Relaxed structures: In0.75Ga0.25As0.875Sb0.125/Al0.5Ga0.5As0.5Sb0.5 on In0.375Al0.625As(001)

Each layer is strained to the substrate's lattice, and an alloy is one quasirandom cell.

Bulk In0.75Ga0.25As0.875Sb0.125, strained in its (001) plane (14 As, 4 Ga, 12 In and 2 Sb atoms), relaxed in r2SCAN+rVV10:
32
Lattice="8.235 0 0 0 8.235 0 0 0 12.5069" pbc="T T T"
In 0.1 4.13 0.633
In 4.027 4.14 0.671
In 0.01 8.227 0.733
Ga 4.095 8.218 0.754
As 2.151 0.021 2.248
As 6.075 0.027 2.227
As 2.055 4.081 2.336
Sb 6.189 4.102 2.328
In 2.048 6.19 3.828
In 2.113 2.029 3.943
In 6.204 6.298 3.923
In 6.099 1.955 4.04
As 0.025 2.033 5.497
As 0.035 6.2 5.461
As 4.066 2.042 5.724
Sb 4.097 6.182 5.664
In 0.026 4.134 7.061
In 0.036 8.216 7.08
Ga 4.079 0.058 7.171
Ga 4.1 4.05 7.167
As 6.098 0.011 8.533
As 6.098 4.099 8.564
As 2.134 8.158 8.632
As 2.147 4.204 8.659
In 2.1 2.036 10.138
Ga 2.119 6.216 10.124
In 6.129 6.191 10.133
In 6.128 2.037 10.155
As 0.007 2.035 11.642
As 0.111 6.205 11.55
As 4.017 6.291 11.697
As 4.103 1.944 11.791

A superlattice of the two layers (12 Al, 32 As, 17 Ga, 19 In and 16 Sb atoms), relaxed in r2SCAN:
96
Lattice="8.235 0 0 0 8.235 0 0 0 36.6376" pbc="T T T"
In 4.049 4.206 0.618
In 0.083 4.078 0.703
Ga 4.091 8.197 0.745
In 0.007 0.031 0.855
As 2.183 0.017 2.282
As 6.041 0.046 2.262
As 2.095 4.086 2.318
Sb 6.153 4.088 2.35
In 2.053 6.176 3.837
In 2.137 2.045 3.943
In 6.203 6.297 3.926
In 6.07 1.96 4.075
As 0.03 2.038 5.479
As 0.035 6.2 5.457
As 4.053 2.044 5.749
Sb 4.1 6.178 5.667
In 0.028 4.133 7.05
In 0.039 8.223 7.067
Ga 4.076 0.053 7.169
Ga 4.102 4.054 7.167
As 6.098 0.013 8.518
As 6.1 4.099 8.547
As 2.149 4.205 8.645
As 2.135 8.16 8.623
In 2.111 2.041 10.121
In 6.119 2.041 10.133
Ga 2.122 6.215 10.102
In 6.121 6.189 10.109
As 0.109 6.199 11.5
As 0.005 2.04 11.596
As 4.016 6.283 11.684
As 4.107 1.955 11.784
In 0.105 4.133 13.084
In 4.023 4.144 13.189
In 0.001 8.222 13.165
Ga 4.101 8.216 13.236
As 2.121 0.016 14.68
As 6.102 0.014 14.686
As 2.021 4.081 14.824
Sb 6.222 4.116 14.802
In 1.999 6.213 16.282
In 2.045 1.996 16.387
In 6.27 6.305 16.403
In 6.177 1.949 16.476
As 4.08 2.001 18.03
As 0.058 6.238 18.03
Sb 4.094 6.191 18.038
As 0.028 2.007 18.061
Ga 0.069 4.141 19.348
Ga 4.048 4 19.423
Ga 4.092 0.075 19.527
Al 0.026 8.223 19.477
As 2.049 4.118 20.833
As 2.052 -0.001 20.897
Sb 6.186 4.103 20.904
As 6.177 8.228 20.858
Al 2.041 2.072 22.209
Ga 6.2 1.928 22.344
Al 2.135 6.167 22.258
Al 6.071 6.301 22.376
Sb 4.085 2.035 23.842
Sb 0.024 6.212 23.833
As 4.066 6.219 23.791
Sb 0.044 2.006 23.884
Ga 4.118 4.239 25.251
Al 8.227 4.121 25.385
Al 4.005 8.113 25.368
Al 0.134 8.211 25.522
Sb 2.105 4.144 26.904
Sb 6.124 4.158 26.917
As 2.117 8.178 26.935
Sb 6.143 8.198 26.921
Ga 2.164 1.956 28.341
Ga 6.054 2.063 28.448
Al 2.07 6.267 28.465
Ga 6.174 6.177 28.554
Sb 0.025 2.049 29.871
As 4.073 2.03 29.87
As 0.033 6.206 29.88
As 4.092 6.2 29.867
Ga 4.018 4.123 31.199
Ga 0.112 4.23 31.328
Ga 4.119 8.223 31.274
Al 8.228 8.126 31.39
Sb 6.127 4.154 32.737
As 2.096 8.189 32.683
As 6.133 8.182 32.715
As 2.122 4.173 32.755
Al 2.096 2.026 33.997
Ga 6.151 1.944 34.126
Al 2.184 6.229 34.178
Al 6.019 6.296 34.285
Sb 0.042 1.999 35.578
Sb 4.085 1.954 35.69
Sb 0.014 6.224 35.653
As 4.068 6.333 35.759
